Relaxed structures from a DFT study of one Zn atom on free-standing monolayer 1H-MoS2 with one Mo vacancy

They can include metastable forms and reference structures, such as a clean host or a free molecule. Learned potentials proposed many of the starting structures, and made any amorphous part.

A slab (Mo26S54Zn), relaxed in r2SCAN+rVV10:
81
Lattice="14.2758 8.2421 0 -14.2758 8.2421 0 0 0 17" pbc="T T F"
S -0.029 1.95 6.925
S -4.765 4.568 6.937
S -1.615 4.63 6.93
S 1.577 4.622 6.935
S 4.739 4.551 6.934
S -9.478 7.284 6.935
S -6.346 7.311 6.937
S -3.188 7.339 6.935
S -0.012 7.343 6.934
S 3.166 7.321 6.937
S 6.333 7.299 6.936
S 9.487 7.302 6.938
S 4.769 10.042 6.935
S -7.958 10.059 6.934
S -4.782 10.065 6.936
S -1.599 10.072 6.938
S 1.581 10.062 6.937
S 7.93 10.051 6.938
S -6.369 12.799 6.937
S -3.201 12.795 6.938
S 3.209 12.759 6.93
S 6.36 12.79 6.935
S -1.639 15.53 6.932
S 1.681 15.472 6.926
S -11.164 10.031 6.955
S 11.1 10.057 6.95
S -0.009 12.814 6.951
Mo -1.62 2.823 8.496
Mo 1.53 2.811 8.491
Mo -6.345 5.477 8.495
Mo -3.195 5.516 8.495
Mo -0.017 5.524 8.495
Mo 3.169 5.493 8.494
Mo 6.323 5.468 8.494
Mo -11.069 8.15 8.492
Zn -14.26 8.243 8.511
Mo -7.927 8.227 8.494
Mo -4.772 8.24 8.495
Mo -1.6 8.247 8.496
Mo 1.578 8.239 8.495
Mo 4.757 8.22 8.495
Mo 7.912 8.218 8.496
Mo 11.055 8.213 8.5
Mo 3.187 10.947 8.495
Mo -9.548 10.963 8.492
Mo -6.372 10.972 8.494
Mo -3.196 10.973 8.496
Mo -0.007 10.976 8.497
Mo 6.349 10.963 8.496
Mo 9.509 10.978 8.497
Mo -4.784 13.714 8.496
Mo -1.629 13.697 8.5
Mo 1.642 13.657 8.496
Mo 4.783 13.696 8.495
S -11.164 10.031 10.027
S 11.1 10.059 10.045
S -0.007 12.813 10.046
S -0.027 1.952 10.067
S 4.738 4.549 10.053
S -4.765 4.569 10.055
S -1.614 4.632 10.06
S 1.577 4.618 10.053
S -9.481 7.286 10.053
S -6.347 7.312 10.052
S -3.188 7.339 10.056
S -0.012 7.342 10.056
S 3.166 7.32 10.052
S 6.331 7.297 10.054
S 9.483 7.301 10.057
S 4.769 10.042 10.056
S -7.96 10.059 10.053
S -4.783 10.064 10.054
S -1.599 10.071 10.055
S 1.582 10.061 10.055
S 7.929 10.052 10.055
S -6.37 12.798 10.052
S -3.205 12.792 10.057
S 3.211 12.758 10.061
S 6.36 12.791 10.056
S -1.651 15.523 10.075
S 1.685 15.473 10.068

A slab (Mo26S54Zn), relaxed in r2SCAN+rVV10:
81
Lattice="14.2758 8.2421 0 -14.2758 8.2421 0 0 0 17" pbc="T T F"
S -0.001 1.883 6.936
S -7.904 4.567 6.935
S -4.747 4.575 6.939
S -1.588 4.602 6.941
S 1.586 4.602 6.941
S 4.745 4.576 6.939
S 7.902 4.567 6.935
S -12.563 7.275 6.922
S -9.451 7.311 6.931
S -6.32 7.319 6.936
S -3.162 7.336 6.938
S -0.001 7.343 6.939
S 3.16 7.336 6.938
S 6.318 7.319 6.936
S 9.45 7.311 6.931
S 12.563 7.276 6.925
S -7.931 10.07 6.938
S -4.765 10.067 6.938
S -1.58 10.09 6.935
S 1.577 10.09 6.935
S 4.763 10.068 6.938
S 7.929 10.07 6.938
S -3.222 12.794 6.936
S 3.22 12.794 6.935
S -3.167 1.828 6.953
S 3.165 1.828 6.952
S -0.001 12.88 6.956
Mo -1.594 2.789 8.503
Mo 1.592 2.789 8.503
Mo -9.477 5.48 8.496
Mo -6.328 5.489 8.497
Mo -3.169 5.509 8.498
Mo -0.001 5.514 8.499
Mo 3.167 5.509 8.498
Mo 6.325 5.489 8.497
Mo 9.475 5.48 8.496
Mo -11.014 8.219 8.497
Mo -7.894 8.236 8.497
Mo -4.748 8.24 8.496
Mo 4.746 8.24 8.496
Mo 7.892 8.236 8.496
Mo 11.013 8.219 8.498
Mo -1.582 8.26 8.496
Mo 1.58 8.259 8.496
Mo -9.517 10.987 8.498
Mo -6.354 10.984 8.496
Mo -3.181 10.979 8.495
Mo -0.002 11.015 8.494
Mo 3.179 10.979 8.495
Mo 6.352 10.984 8.496
Mo 9.514 10.987 8.498
Mo -1.678 13.739 8.493
Mo 1.675 13.739 8.492
Zn 0.001 16.452 8.505
S -11.107 10.068 10.047
S 11.105 10.068 10.048
S -0.001 12.881 10.029
S -0.001 1.895 10.078
S -7.905 4.567 10.057
S -4.749 4.576 10.056
S -1.59 4.606 10.059
S 1.587 4.607 10.06
S 4.746 4.577 10.056
S 7.903 4.567 10.057
S -12.567 7.277 10.066
S -9.452 7.309 10.062
S -6.319 7.319 10.058
S -3.162 7.338 10.056
S -0.001 7.346 10.055
S 3.16 7.338 10.056
S 6.317 7.319 10.057
S 9.449 7.309 10.062
S 12.565 7.276 10.068
S -7.93 10.069 10.056
S -4.764 10.068 10.053
S -1.579 10.092 10.055
S 1.576 10.092 10.054
S 4.762 10.068 10.053
S 7.927 10.069 10.056
S -3.22 12.795 10.054
S 3.217 12.795 10.053
